Relaxed crystal structures

Pr3Pd7As4 (C2/m), relaxed in r2SCAN:
{"group": "C2/m", "cell": {"a": 16.019, "b": 4.222, "c": 9.635, "beta": 125.99}, "sites": [["Pr", "2a", 0, 0, 0], ["Pr", "4i", 0.3207, 0, 0.3292], ["Pd", "2c", 0, 0, 0.5], ["Pd", "4i", 0.1555, 0, 0.4136], ["Pd", "4i", 0.3042, 0, 0.972], ["Pd", "4i", 0.4927, 0, 0.716], ["As", "4i", 0.1072, 0, 0.8229], ["As", "4i", 0.3381, 0, 0.7355]]}

PrPd2Au4 (I4/mmm), relaxed in r2SCAN:
{"group": "I4/mmm", "cell": {"a": 7.021, "c": 5.388}, "sites": [["Pr", "2a", 0, 0, 0], ["Pd", "4d", 0, 0.5, 0.25], ["Au", "8h", 0.3029, 0.3029, 0]]}

PrPd2O4 (I41/a), relaxed in r2SCAN:
{"group": "I4_1/a", "origin": 2, "cell": {"a": 5.904, "c": 10.231}, "sites": [["Pr", "4a", 0, 0.25, 0.125], ["Pd", "8d", 0, 0, 0.5], ["O", "16f", 0.1487, 0.0466, 0.3248]]}

PrPd2O4 (I41/a), relaxed in PBEsol:
{"group": "I4_1/a", "origin": 2, "cell": {"a": 5.867, "c": 10.17}, "sites": [["Pr", "4a", 0, 0.25, 0.125], ["Pd", "8d", 0, 0, 0.5], ["O", "16f", 0.1487, 0.0467, 0.3248]]}

PrPd3Sb2 (C2/m), relaxed in r2SCAN:
{"group": "C2/m", "cell": {"a": 17.438, "b": 4.345, "c": 10.408, "beta": 106.61}, "sites": [["Pr", "2a", 0, 0, 0], ["Pr", "4i", 0.158, 0, 0.7048], ["Pd", "2d", 0, 0.5, 0.5], ["Pd", "4i", 0.0448, 0, 0.3419], ["Pd", "4i", 0.215, 0, 0.3856], ["Pd", "4i", 0.3279, 0, 0.0381], ["Pd", "4i", 0.3774, 0, 0.8043], ["Sb", "4i", 0.1984, 0, 0.1227], ["Sb", "4i", 0.3591, 0, 0.5445], ["Sb", "4i", 0.467, 0, 0.2205]]}

Pr3Pd2Ge3 (Cmcm), relaxed in r2SCAN:
{"group": "Cmcm", "cell": {"a": 4.365, "b": 11.017, "c": 15.497}, "sites": [["Pr", "4c", 0, 0.0937, 0.25], ["Pr", "8f", 0, 0.3683, 0.096], ["Pd", "8f", 0, 0.3422, 0.6171], ["Ge", "4c", 0, 0.8066, 0.25], ["Ge", "8f", 0, 0.0889, 0.049]]}

PrThPd6 (P4/mmm), relaxed in r2SCAN:
{"group": "P4/mmm", "cell": {"a": 4.187, "c": 8.374}, "sites": [["Pr", "1a", 0, 0, 0], ["Th", "1b", 0, 0, 0.5], ["Pd", "1c", 0.5, 0.5, 0], ["Pd", "1d", 0.5, 0.5, 0.5], ["Pd", "4i", 0, 0.5, 0.2555]]}

PrThPd6 (Fm-3m), relaxed in r2SCAN:
{"group": "Fm-3m", "cell": {"a": 8.368}, "sites": [["Pr", "4a", 0, 0, 0], ["Th", "4b", 0.5, 0.5, 0.5], ["Pd", "24d", 0, 0.25, 0.25]]}
